Relaxed structures from a DFT study of a Si dangling bond (backed by three Si) near the interface of HfO2/nitrided SiO2 on Si(001)

They can include metastable forms and reference structures, such as a clean host or a free molecule. Learned potentials proposed many of the starting structures, and made any amorphous part.

A periodic cell (H3Hf33N8O122Si124, charge +1), relaxed in r2SCAN:
290
Lattice="10.8885 0 0 0 10.8885 0 0.129 1.8907 38.3862" pbc="T T T"
O 2.247 8.253 0.057
Si 1.662 2.239 0.25
Si 6.509 1.236 0.255
Si 9.964 4.988 0.335
Si 7.028 7.458 0.325
Si 9.155 9.767 0.32
Si 3.853 4.445 0.491
Si 4.697 10.555 0.461
Si 1.224 7.17 0.789
Si 2.792 0.557 1.51
Si 5.542 3.133 1.485
Si 0.054 3.273 1.638
Si 8.244 5.951 1.643
Si 5.469 8.675 1.637
Si 8.111 0.415 1.76
Si 10.763 8.745 1.767
Si 2.724 5.862 1.972
Si 6.859 4.53 2.914
Si 1.406 10.102 2.936
Si 4.124 1.871 2.963
Si 9.551 1.867 2.953
Si 4.138 7.344 3.071
Si 9.473 7.325 3.119
Si 6.796 9.942 3.127
Si 1.327 4.502 3.204
Si 0.052 0.539 4.346
Si 8.194 3.215 4.349
Si 5.529 5.929 4.349
Si 5.424 0.49 4.385
Si 2.78 3.172 4.448
Si 2.73 8.719 4.366
Si 10.864 5.951 4.46
Si 8.156 8.648 4.51
Si 6.821 1.853 5.708
Si 4.14 4.591 5.727
Si 1.388 7.333 5.737
Si 9.577 10.051 5.731
Si 1.391 1.838 5.79
Si 9.512 4.567 5.781
Si 6.82 7.268 5.818
Si 4.078 10.042 5.773
Si 8.19 0.508 7.084
Si 5.479 3.218 7.097
Si 10.911 3.223 7.134
Si 2.765 5.956 7.082
Si 5.444 8.666 7.135
Si 10.908 8.677 7.106
Si 2.734 0.487 7.169
Si 8.187 5.926 7.176
Si 4.11 1.882 8.486
Si 9.524 1.855 8.469
Si 1.406 4.606 8.461
Si 6.806 4.569 8.488
Si 4.1 7.292 8.483
Si 9.587 7.299 8.497
Si 1.358 10.007 8.488
Si 6.842 10.04 8.468
Si 5.482 0.527 9.848
Si 10.886 0.493 9.829
Si 8.185 3.24 9.835
Si 2.699 8.618 9.825
Si 8.194 8.653 9.832
Si 2.756 3.264 9.857
Si 5.449 5.921 9.859
Si 0.086 5.953 9.885
Si 1.34 1.901 11.148
Si 4.061 9.998 11.094
Si 6.806 1.955 11.221
Si 9.582 4.568 11.183
Si 6.854 7.257 11.18
Si 9.572 9.986 11.193
Si 4.078 4.629 11.282
Si 1.465 7.266 11.314
Si 5.361 8.574 12.433
Si 2.708 11.391 12.421
Si 8.205 11.428 12.445
Si 10.918 3.241 12.605
Si 8.265 5.923 12.575
Si 0.062 8.632 12.601
Si 5.447 3.324 12.666
Si 2.825 5.952 12.819
Si 6.705 10.07 13.54
Si 3.973 1.88 13.812
Si 9.537 1.799 13.887
Si 1.435 10.043 13.858
Si 9.635 7.27 13.998
Si 1.361 4.567 14.107
Si 6.866 4.694 14.05
Si 4.304 7.319 14.186
Si 7.825 8.504 14.738
Si 5.202 11.172 14.944
Si 8.362 3.326 15.226
Si 3.027 9.005 15.245
Si 0.205 11.506 15.218
Si 2.416 2.834 15.313
Si 6.496 6.705 15.368
Si 10.591 5.601 15.51
O 9.498 4.416 15.56
O 4.156 10.127 15.632
O 1.273 1.729 15.785
H 7.984 9.159 16.04
O 5.999 1.038 16.104
O 10.36 10.688 16.419
H 3.107 3.322 16.526
O 2.269 8.585 16.62
O 7.87 2.733 16.658
O 7.282 6.705 16.886
O 10.771 5.846 17.118
Si 7.011 1.493 17.253
O 7.986 11.138 17.564
Si 9.404 10.364 17.681
O 2.265 6.273 17.791
O 4.454 7.796 17.811
O 9.243 8.728 17.808
Si 2.821 7.777 17.935
Si 7.977 7.709 18.03
O 6.058 1.988 18.45
Si 0.873 5.678 18.408
O 6.805 8.734 18.453
O 1.419 4.152 18.773
O 4.219 3.929 18.855
O 10.098 11.013 18.991
Si 5.413 8.208 19.061
Si 5.645 3.284 19.31
O 8.29 6.714 19.308
N 2.392 8.327 19.446
Si 2.802 4.209 19.65
N 6.901 4.321 19.583
O 0.264 6.387 19.738
O 2.719 11.069 19.838
O 5.721 6.867 19.93
O 4.819 9.409 19.945
Si 7.022 5.908 20.079
Si 3.217 9.572 20.223
O 8.391 1.898 20.3
Si 9.587 11.749 20.332
O 2.801 5.532 20.543
O 2.846 2.891 20.681
O 0.083 1.682 20.904
O 5.482 2.68 20.921
O 9.79 4.218 21.112
Hf 1.813 7.269 21.208
O 9.403 10.579 21.417
Hf 7.747 3.522 21.46
Hf 9.751 6.323 21.526
O 10.783 8.248 21.599
Hf 1.936 11.521 21.586
Si 4.081 2.758 21.744
N 7.579 5.686 21.682
Si 10.609 3.021 21.885
N 2.69 9.428 21.858
O 8.344 8.198 21.969
Si 9.594 9.191 22.181
O 0.659 5.873 22.316
O 3.604 1.391 22.492
O 1.083 3.312 22.634
O 9.333 2.487 22.74
O 4.082 3.974 22.81
O 2.996 6.734 22.865
O 5.485 8.161 23.033
Hf 7.118 7.139 23.259
O 7.017 3.399 23.403
Hf 2.155 4.932 23.437
O 1.362 11.301 23.501
O 9.235 6.327 23.661
Hf 3.653 8.527 23.67
O 9.71 9.585 23.753
O 1.455 8.361 24.305
Hf 3.074 1.269 24.59
O 4.945 2.108 24.626
Hf 8.374 2.3 24.566
Hf 5.355 4.122 24.554
O 6.388 5.877 24.765
O 7.111 11.567 24.759
Hf 0.574 9.99 24.948
O 1.091 5.64 24.997
O 3.59 10.269 25.027
O 2.046 3.013 25.057
O 7.515 8.283 25.056
O 9.827 11.828 25.086
O 9.923 3.652 25.192
O 3.615 4.912 25.151
Hf 8.321 10.089 25.341
Hf 9.947 5.642 25.358
O 3.753 7.639 25.498
Hf 0.332 2.283 25.991
Hf 1.953 7.234 26.003
O 1.503 11.498 26.012
O 9.957 9.481 26.294
Hf 5.795 1.409 26.472
O 7.738 2.548 26.469
Hf 6.928 6.849 26.547
O 5.348 3.588 26.617
O 8.493 5.713 26.642
O 3.665 1.615 26.7
Hf 3.225 3.767 26.847
O 1.445 9.071 26.754
O 10.873 6.711 27.049
Hf 3.071 10.398 27.196
O 5.587 8.181 27.32
O 7.716 10.871 27.268
O 5.106 10.628 27.534
O 1.411 3.22 27.604
O 2.637 5.944 27.641
O 10.228 1.792 27.659
O 5.851 5.759 27.925
O 8.108 8.201 27.999
Hf 10.094 8.505 28.002
Hf 8.299 1.76 28.309
O 6.219 1.936 28.432
Hf 6.573 9.544 28.517
Hf 4.397 7.17 28.613
O 3.101 8.798 28.634
O 1.934 11.237 28.671
O 3.885 3.803 28.846
Hf 5.933 3.902 28.788
Hf 0.92 5.768 28.864
Hf 0.742 1.97 29.218
O 7.932 3.609 29.289
O 10.322 10.044 29.275
O 0.576 7.696 29.358
O 10.695 4.147 29.486
O 5.626 8.311 29.826
Hf 1.55 9.597 29.937
O 9.565 1.741 30.047
O 7.349 10.537 30.219
O 4.624 6.064 30.334
O 2.06 5.672 30.381
O 1.964 2.897 30.621
Hf 9.267 3.792 30.815
Hf 3.426 4.375 30.801
O 5.57 3.607 30.884
O 0.888 11.596 30.954
O 8.788 5.673 31.112
O 3.036 9.791 31.169
Hf 9.771 10.908 31.249
O 0.204 9.248 31.645
Hf 5.461 7.484 31.717
Si 6.699 10.69 31.804
N 5.566 11.986 32.05
Si 6.096 2.687 32.146
O 7.797 2.763 32.301
O 10.959 4.054 32.349
N 5.724 9.404 32.344
Hf 1.179 2.227 32.427
Si 8.45 6.43 32.512
O 0.523 6.641 32.594
O 9.122 7.922 32.573
Hf 4.022 10.491 32.637
N 8.159 10.965 32.624
O 6.875 6.521 32.654
Si 10.73 8.117 32.73
O 3.127 3.889 32.819
N 10.201 12.44 32.757
O 3.98 6.997 32.897
Si 8.615 12.436 33.303
Si 10.843 5.323 33.356
O 5.632 3.471 33.495
O 2.653 12.066 33.514
O 9.252 5.571 33.655
O 2.971 9.507 34.017
Si 4.196 3.911 34.066
O 0.358 8.64 34.166
Si 3.984 6.83 34.493
O 0.695 5.042 34.775
Si 1.851 8.655 34.784
O 8.241 1.849 34.877
O 1.096 2.522 34.88
O 4.299 5.295 34.861
Si 2.567 1.784 35.031
O 2.507 7.196 35.058
O 3.735 2.858 35.218
O 5.153 7.732 35.211
Si 0.438 3.778 35.749
O 9.737 3.674 35.946
O 1.623 9.336 36.226
Si 8.671 2.505 36.301
O 2.629 11.731 36.312
Si 5.152 8.357 36.691
O 4.287 9.732 36.691
Si 2.768 10.235 36.89
O 7.388 3.093 37.139
O 1.183 3.744 37.168
O 6.606 8.712 37.303
O 9.548 12.392 37.262
H 9.583 6.358 37.428
O 4.468 7.26 37.651
O 2.908 5.263 38.281
O 8.249 10.475 38.28
O 0.367 8.006 38.374

A periodic cell (H3Hf33N8O122Si124, net moment 1 μB), relaxed in HSE06:
290
Lattice="10.8885 0 0 0 10.8885 0 0.129 1.8907 38.3862" pbc="T T T"
O 0.232 6.113 0.01
O 2.223 8.25 0.069
Si 6.503 1.231 0.283
Si 1.665 2.228 0.285
Si 9.146 9.757 0.341
Si 9.96 4.987 0.37
Si 7.024 7.456 0.354
Si 3.848 4.428 0.522
Si 4.696 10.552 0.498
Si 1.212 7.163 0.821
Si 2.793 0.555 1.546
Si 5.536 3.124 1.507
Si 0.053 3.27 1.657
Si 8.24 5.95 1.667
Si 5.471 8.669 1.664
Si 8.109 0.409 1.77
Si 10.756 8.739 1.784
Si 2.722 5.857 1.988
Si 6.853 4.526 2.933
Si 4.121 1.873 2.994
Si 9.547 1.865 2.97
Si 1.399 10.097 2.958
Si 4.134 7.34 3.092
Si 9.466 7.326 3.144
Si 6.793 9.944 3.147
Si 1.323 4.501 3.227
Si 0.048 0.539 4.356
Si 5.421 0.487 4.396
Si 8.191 3.212 4.358
Si 5.525 5.926 4.361
Si 2.724 8.714 4.377
Si 2.775 3.174 4.462
Si 10.859 5.951 4.469
Si 8.15 8.647 4.521
Si 6.817 1.852 5.719
Si 4.137 4.593 5.74
Si 1.384 7.329 5.749
Si 9.574 10.051 5.74
Si 1.387 1.837 5.801
Si 9.508 4.566 5.791
Si 6.814 7.266 5.83
Si 4.073 10.039 5.783
Si 8.187 0.507 7.081
Si 5.475 3.216 7.096
Si 10.907 3.222 7.133
Si 2.764 5.956 7.084
Si 5.439 8.664 7.135
Si 10.903 8.676 7.105
Si 2.729 0.484 7.169
Si 8.184 5.925 7.177
Si 4.106 1.881 8.486
Si 9.519 1.852 8.468
Si 1.404 4.605 8.461
Si 6.799 4.569 8.488
Si 4.096 7.292 8.486
Si 9.584 7.299 8.498
Si 1.352 10.005 8.489
Si 6.838 10.041 8.467
Si 5.479 0.527 9.838
Si 10.88 0.492 9.818
Si 8.18 3.238 9.819
Si 2.751 3.26 9.845
Si 5.445 5.921 9.849
Si 2.695 8.618 9.814
Si 8.189 8.654 9.82
Si 0.087 5.954 9.87
Si 1.338 1.896 11.139
Si 4.056 9.999 11.085
Si 6.804 1.954 11.209
Si 9.58 4.568 11.162
Si 6.847 7.262 11.171
Si 9.566 9.985 11.185
Si 4.075 4.625 11.271
Si 1.464 7.266 11.305
Si 5.359 8.579 12.412
Si 2.701 11.387 12.398
Si 8.204 11.431 12.425
Si 8.265 5.923 12.536
Si 10.913 3.242 12.571
Si 5.445 3.323 12.643
Si 0.059 8.63 12.58
Si 2.825 5.95 12.796
Si 6.701 10.078 13.526
Si 3.971 1.875 13.789
Si 1.425 10.042 13.845
Si 9.535 1.808 13.868
Si 6.871 4.704 14.016
Si 9.634 7.254 13.966
Si 1.351 4.564 14.077
Si 4.3 7.324 14.165
Si 7.822 8.486 14.691
Si 5.185 11.167 14.92
Si 8.357 3.34 15.183
Si 3.019 8.997 15.21
Si 0.199 11.516 15.187
Si 2.407 2.833 15.269
Si 6.473 6.71 15.311
Si 10.587 5.591 15.473
O 9.496 4.41 15.578
O 4.144 10.117 15.603
O 1.269 1.733 15.759
H 7.986 9.13 16
O 5.945 1.017 16.118
O 10.352 10.714 16.407
H 3.096 3.327 16.482
O 7.821 2.74 16.6
O 2.271 8.581 16.6
O 7.235 6.737 16.855
O 10.796 5.861 17.082
Si 6.984 1.506 17.215
O 7.975 11.167 17.544
Si 9.386 10.387 17.651
O 2.276 6.286 17.809
O 4.446 7.814 17.815
O 9.215 8.753 17.786
Si 2.817 7.796 17.917
Si 7.946 7.732 17.98
O 6.062 2.012 18.436
Si 0.869 5.693 18.381
O 6.792 8.757 18.448
O 4.212 3.945 18.849
O 1.413 4.171 18.766
O 10.07 11.024 18.98
Si 5.408 8.223 19.053
Si 5.636 3.296 19.295
O 8.268 6.731 19.26
N 2.387 8.349 19.433
Si 2.796 4.228 19.635
N 6.886 4.335 19.59
O 0.259 6.398 19.719
O 2.727 11.084 19.842
O 5.719 6.885 19.925
O 4.817 9.415 19.953
Si 7.022 5.932 20.051
Si 3.219 9.583 20.213
O 8.392 1.909 20.315
Si 9.581 11.756 20.322
O 2.793 5.539 20.544
O 2.837 2.913 20.671
O 0.079 1.686 20.903
O 5.468 2.689 20.906
O 9.786 4.225 21.104
Hf 1.808 7.282 21.178
Hf 7.744 3.544 21.438
O 9.412 10.59 21.415
Hf 9.752 6.336 21.498
O 10.777 8.258 21.594
Hf 1.933 11.517 21.581
Si 4.07 2.772 21.727
N 7.592 5.713 21.654
N 2.684 9.438 21.848
Si 10.603 3.029 21.873
O 8.343 8.217 21.968
Si 9.593 9.203 22.178
O 0.654 5.888 22.296
O 3.592 1.411 22.483
O 1.068 3.33 22.63
O 9.333 2.503 22.736
O 4.079 3.981 22.801
O 2.985 6.753 22.848
O 5.483 8.162 23.044
Hf 7.124 7.148 23.248
O 7.016 3.414 23.39
Hf 2.152 4.953 23.409
O 1.374 11.308 23.506
O 9.226 6.335 23.648
Hf 3.648 8.532 23.663
O 9.711 9.598 23.75
O 1.462 8.373 24.311
Hf 8.371 2.307 24.544
Hf 5.353 4.129 24.544
Hf 3.078 1.274 24.587
O 4.947 2.118 24.627
O 6.387 5.887 24.759
O 7.117 11.575 24.76
Hf 0.577 9.997 24.948
O 1.088 5.655 24.976
O 3.594 10.278 25.031
O 2.053 3.012 25.06
O 3.611 4.913 25.137
O 7.509 8.298 25.056
O 9.825 11.837 25.084
O 9.916 3.66 25.189
Hf 9.945 5.65 25.337
Hf 8.323 10.099 25.348
O 3.748 7.645 25.491
Hf 0.338 2.293 25.973
Hf 1.954 7.235 26.004
O 1.506 11.503 26.01
O 9.958 9.473 26.285
O 7.722 2.584 26.438
Hf 5.788 1.422 26.473
Hf 6.917 6.866 26.54
O 5.34 3.602 26.614
O 8.497 5.755 26.624
O 3.666 1.617 26.697
Hf 3.228 3.782 26.842
O 1.446 9.074 26.755
O 10.878 6.697 27.042
Hf 3.072 10.402 27.198
O 5.586 8.191 27.342
O 7.709 10.896 27.275
O 5.107 10.64 27.547
O 10.242 1.812 27.637
O 1.408 3.245 27.598
O 2.625 5.939 27.633
O 5.86 5.772 27.938
O 8.104 8.224 27.996
Hf 10.096 8.491 27.993
Hf 8.302 1.821 28.266
O 6.227 1.959 28.42
Hf 6.575 9.558 28.534
Hf 4.404 7.175 28.637
O 3.097 8.796 28.642
O 1.93 11.23 28.674
O 3.893 3.825 28.841
Hf 5.945 3.916 28.807
Hf 0.904 5.733 28.86
Hf 0.738 1.978 29.205
O 7.933 3.598 29.342
O 0.564 7.67 29.348
O 10.327 10.02 29.27
O 10.714 4.081 29.536
O 5.632 8.31 29.839
Hf 1.539 9.594 29.937
O 9.539 1.702 29.978
O 7.369 10.498 30.266
O 2.068 5.673 30.35
O 4.64 6.064 30.352
O 1.997 2.874 30.622
Hf 3.428 4.379 30.798
O 5.523 3.582 30.889
Hf 9.311 3.685 30.916
O 0.85 11.612 30.948
O 8.834 5.583 31.163
O 3.014 9.813 31.179
Hf 9.74 10.923 31.209
O 0.178 9.265 31.644
Hf 5.496 7.477 31.735
Si 6.71 10.677 31.841
N 5.559 11.962 32.062
Si 6.043 2.673 32.156
O 7.723 2.774 32.313
Hf 1.19 2.271 32.412
O 0.161 4.12 32.37
N 5.728 9.397 32.37
Si 8.488 6.39 32.525
N 10.112 1.75 32.586
O 6.913 6.5 32.646
O 9.133 7.895 32.562
Hf 4.016 10.482 32.648
N 8.178 10.984 32.647
O 0.556 6.68 32.651
Si 10.728 8.14 32.743
O 3.092 3.882 32.815
O 4.014 7.004 32.911
Si 8.587 12.487 33.285
Si 10.887 5.353 33.404
O 5.572 3.451 33.498
O 2.615 12.067 33.514
O 9.293 5.576 33.695
O 2.966 9.515 34.028
Si 4.145 3.906 34.075
O 0.35 8.698 34.165
Si 3.977 6.836 34.505
O 0.71 5.034 34.826
Si 1.843 8.669 34.792
O 8.282 1.877 34.87
O 1.051 2.503 34.893
O 4.263 5.292 34.855
Si 2.525 1.769 35.04
O 2.488 7.202 35.029
O 3.677 2.859 35.219
O 5.138 7.719 35.243
Si 0.433 3.769 35.793
O 9.735 3.681 35.997
O 1.619 9.325 36.237
Si 8.667 2.504 36.33
O 2.618 11.707 36.303
Si 5.142 8.342 36.729
O 4.271 9.712 36.711
Si 2.757 10.223 36.914
O 7.373 3.076 37.151
O 1.195 3.712 37.196
O 6.592 8.706 37.333
O 9.533 12.373 37.27
H 9.574 6.361 37.462
O 4.462 7.239 37.673
O 2.904 5.251 38.302
O 8.242 10.468 38.292

A periodic cell (H3Hf33N8O122Si124, charge -1), relaxed in HSE06:
290
Lattice="10.8885 0 0 0 10.8885 0 0.129 1.8907 38.3862" pbc="T T T"
O 0.233 6.099 0.028
O 2.233 8.22 0.077
Si 4.625 10.459 0.179
Si 6.436 1.148 0.288
Si 1.695 2.186 0.302
Si 9.959 4.976 0.391
Si 6.999 7.476 0.377
Si 9.148 9.748 0.354
Si 3.857 4.41 0.535
Si 1.217 7.145 0.841
Si 2.891 0.514 1.508
Si 5.548 3.095 1.503
Si 5.445 8.755 1.622
Si 0.068 3.25 1.658
Si 8.233 5.954 1.672
Si 8.099 0.406 1.766
Si 10.773 8.741 1.793
Si 2.743 5.853 2.002
Si 6.849 4.518 2.929
Si 1.435 10.116 2.933
Si 4.117 1.868 2.986
Si 9.55 1.851 2.965
Si 9.473 7.326 3.146
Si 4.169 7.363 3.066
Si 6.796 9.929 3.138
Si 1.334 4.492 3.229
Si 0.067 0.534 4.343
Si 8.197 3.208 4.35
Si 5.431 0.486 4.379
Si 5.533 5.934 4.351
Si 2.738 8.713 4.359
Si 2.792 3.173 4.464
Si 10.869 5.948 4.465
Si 8.161 8.652 4.522
Si 6.823 1.848 5.711
Si 4.146 4.601 5.736
Si 1.399 7.332 5.739
Si 9.592 10.05 5.734
Si 1.398 1.836 5.796
Si 9.516 4.561 5.785
Si 6.827 7.266 5.826
Si 4.085 10.039 5.771
Si 8.199 0.506 7.073
Si 0.028 3.219 7.128
Si 5.485 3.217 7.088
Si 2.774 5.961 7.08
Si 0.03 8.675 7.1
Si 5.449 8.665 7.128
Si 2.741 0.481 7.162
Si 8.193 5.922 7.172
Si 4.118 1.879 8.479
Si 9.528 1.85 8.464
Si 1.414 4.605 8.455
Si 6.809 4.566 8.485
Si 4.106 7.295 8.483
Si 9.595 7.298 8.492
Si 1.366 10.003 8.486
Si 6.848 10.042 8.46
Si 5.49 0.527 9.834
Si 10.89 0.49 9.813
Si 8.189 3.235 9.817
Si 2.761 3.258 9.839
Si 5.454 5.92 9.845
Si 2.708 8.619 9.814
Si 8.199 8.653 9.814
Si 0.097 5.953 9.866
Si 1.348 1.894 11.135
Si 4.068 10 11.086
Si 6.814 1.952 11.209
Si 9.589 4.567 11.159
Si 6.857 7.262 11.167
Si 9.575 9.983 11.181
Si 4.084 4.623 11.267
Si 1.474 7.265 11.301
Si 5.372 8.58 12.412
Si 2.711 11.386 12.399
Si 8.213 11.429 12.426
Si 8.274 5.923 12.532
Si 10.922 3.24 12.567
Si 5.454 3.322 12.642
Si 0.067 8.627 12.578
Si 2.833 5.946 12.792
Si 6.713 10.076 13.534
Si 3.981 1.873 13.792
Si 1.432 10.04 13.844
Si 9.545 1.807 13.867
Si 6.881 4.704 14.014
Si 9.643 7.252 13.965
Si 1.359 4.56 14.075
Si 4.308 7.321 14.162
Si 7.833 8.482 14.697
Si 5.19 11.161 14.923
Si 8.367 3.341 15.18
Si 3.024 8.992 15.206
Si 0.208 11.516 15.186
Si 2.415 2.831 15.268
Si 6.48 6.708 15.313
Si 10.594 5.587 15.47
O 9.502 4.406 15.601
O 4.147 10.111 15.607
O 1.279 1.73 15.767
H 7.996 9.12 16.012
O 5.939 0.999 16.139
O 10.362 10.717 16.415
H 3.1 3.325 16.484
O 7.819 2.736 16.595
O 2.281 8.574 16.603
O 7.238 6.738 16.869
O 10.81 5.866 17.083
Si 6.988 1.503 17.215
O 7.984 11.171 17.556
Si 9.394 10.389 17.654
O 2.291 6.282 17.825
O 4.456 7.815 17.827
O 9.224 8.755 17.801
Si 2.827 7.795 17.92
Si 7.953 7.734 17.984
O 6.073 2.015 18.444
Si 0.877 5.693 18.381
O 6.803 8.76 18.465
O 1.417 4.171 18.775
O 4.219 3.947 18.858
O 10.077 11.023 18.988
Si 5.417 8.226 19.062
Si 5.643 3.296 19.3
O 8.277 6.734 19.271
N 2.394 8.349 19.437
Si 2.801 4.229 19.64
N 6.89 4.338 19.599
O 0.267 6.398 19.723
O 2.732 11.084 19.848
O 5.725 6.888 19.938
O 4.823 9.416 19.963
Si 7.029 5.935 20.058
Si 3.223 9.583 20.218
O 8.397 1.91 20.325
Si 9.585 11.755 20.328
O 2.798 5.536 20.556
O 2.842 2.911 20.675
O 0.083 1.686 20.909
O 5.473 2.689 20.912
O 9.79 4.226 21.107
Hf 1.812 7.282 21.18
Hf 7.747 3.545 21.444
O 9.416 10.593 21.423
Hf 9.755 6.338 21.498
O 10.778 8.26 21.598
Hf 1.938 11.517 21.587
Si 4.075 2.772 21.732
N 7.599 5.714 21.662
Si 10.607 3.031 21.877
N 2.687 9.439 21.852
O 8.345 8.22 21.974
Si 9.596 9.204 22.185
O 0.655 5.89 22.299
O 3.596 1.41 22.489
O 1.073 3.333 22.632
O 9.339 2.507 22.743
O 4.083 3.98 22.806
O 2.988 6.754 22.852
O 5.486 8.162 23.051
Hf 7.128 7.149 23.255
O 7.019 3.414 23.395
Hf 2.157 4.955 23.412
O 1.376 11.307 23.511
O 9.229 6.338 23.654
Hf 3.649 8.533 23.67
O 9.713 9.597 23.758
O 1.464 8.373 24.316
Hf 8.374 2.305 24.549
Hf 3.081 1.274 24.595
O 4.951 2.115 24.631
Hf 5.357 4.128 24.553
O 6.39 5.887 24.765
O 7.121 11.573 24.761
O 1.091 5.657 24.977
Hf 0.579 9.996 24.954
O 3.597 10.277 25.036
O 2.056 3.012 25.062
O 3.614 4.914 25.139
O 7.51 8.3 25.062
O 9.827 11.835 25.091
O 9.92 3.66 25.195
Hf 9.948 5.651 25.342
Hf 8.324 10.101 25.361
O 3.749 7.643 25.495
Hf 0.342 2.294 25.98
Hf 1.956 7.234 26.012
O 1.508 11.503 26.015
O 9.961 9.47 26.294
O 7.722 2.585 26.439
Hf 5.789 1.423 26.481
Hf 6.917 6.868 26.547
O 5.34 3.602 26.616
O 8.499 5.758 26.628
O 3.668 1.616 26.702
O 1.448 9.074 26.756
Hf 3.231 3.789 26.852
O 10.881 6.694 27.046
Hf 3.072 10.401 27.208
O 5.586 8.191 27.349
O 7.705 10.897 27.28
O 10.242 1.815 27.641
O 1.409 3.245 27.6
O 2.622 5.931 27.632
O 5.106 10.641 27.559
O 5.861 5.771 27.94
O 8.102 8.224 28.004
Hf 10.095 8.487 28.005
Hf 8.304 1.83 28.275
O 6.227 1.964 28.423
Hf 6.573 9.558 28.548
Hf 4.406 7.173 28.649
O 3.094 8.79 28.642
O 1.929 11.229 28.677
O 3.896 3.825 28.845
Hf 5.948 3.92 28.823
Hf 0.903 5.725 28.871
Hf 0.737 1.982 29.217
O 10.322 10.014 29.276
O 7.935 3.595 29.35
O 0.56 7.663 29.355
O 10.72 4.069 29.548
O 5.626 8.31 29.847
O 9.537 1.696 29.977
Hf 1.539 9.599 29.952
O 2.082 5.677 30.348
O 7.365 10.494 30.275
O 4.656 6.052 30.352
O 2.003 2.875 30.624
Hf 3.434 4.376 30.812
O 5.52 3.572 30.891
Hf 9.321 3.668 30.948
O 0.848 11.613 30.948
O 8.84 5.57 31.162
O 3.028 9.821 31.168
Hf 9.74 10.924 31.218
O 0.189 9.272 31.656
Hf 5.497 7.473 31.753
Si 6.709 10.674 31.857
N 5.559 11.957 32.073
Si 6.042 2.667 32.164
O 7.72 2.774 32.314
Hf 1.194 2.283 32.425
O 0.165 4.131 32.373
N 5.728 9.392 32.382
Si 8.498 6.389 32.518
O 9.14 7.895 32.54
N 10.102 1.772 32.565
O 6.924 6.497 32.638
O 0.56 6.681 32.646
Hf 4.007 10.474 32.664
N 8.183 10.987 32.653
O 3.09 3.867 32.818
Si 10.734 8.139 32.751
O 4.028 6.961 32.919
Si 8.589 12.491 33.3
Si 10.895 5.36 33.417
O 5.571 3.457 33.495
O 2.605 12.053 33.493
O 9.298 5.584 33.693
O 2.936 9.486 33.994
Si 4.141 3.882 34.088
O 0.339 8.68 34.18
Si 3.982 6.809 34.522
O 1.056 2.526 34.849
O 0.711 5.042 34.834
Si 1.837 8.649 34.81
O 8.296 1.879 34.875
O 4.242 5.261 34.874
Si 2.506 1.749 35.03
O 2.488 7.182 35.018
O 3.684 2.809 35.205
O 5.154 7.679 35.246
Si 0.441 3.768 35.803
O 9.745 3.67 35.993
O 1.627 9.29 36.253
O 2.514 11.661 36.257
Si 8.67 2.501 36.357
O 4.248 9.671 36.639
Si 5.142 8.323 36.735
Si 2.763 10.214 36.927
O 7.387 3.073 37.166
O 1.221 3.694 37.188
O 6.579 8.71 37.344
O 9.544 12.36 37.273
H 9.577 6.353 37.479
O 4.454 7.223 37.672
O 2.901 5.245 38.312
O 8.254 10.452 38.297
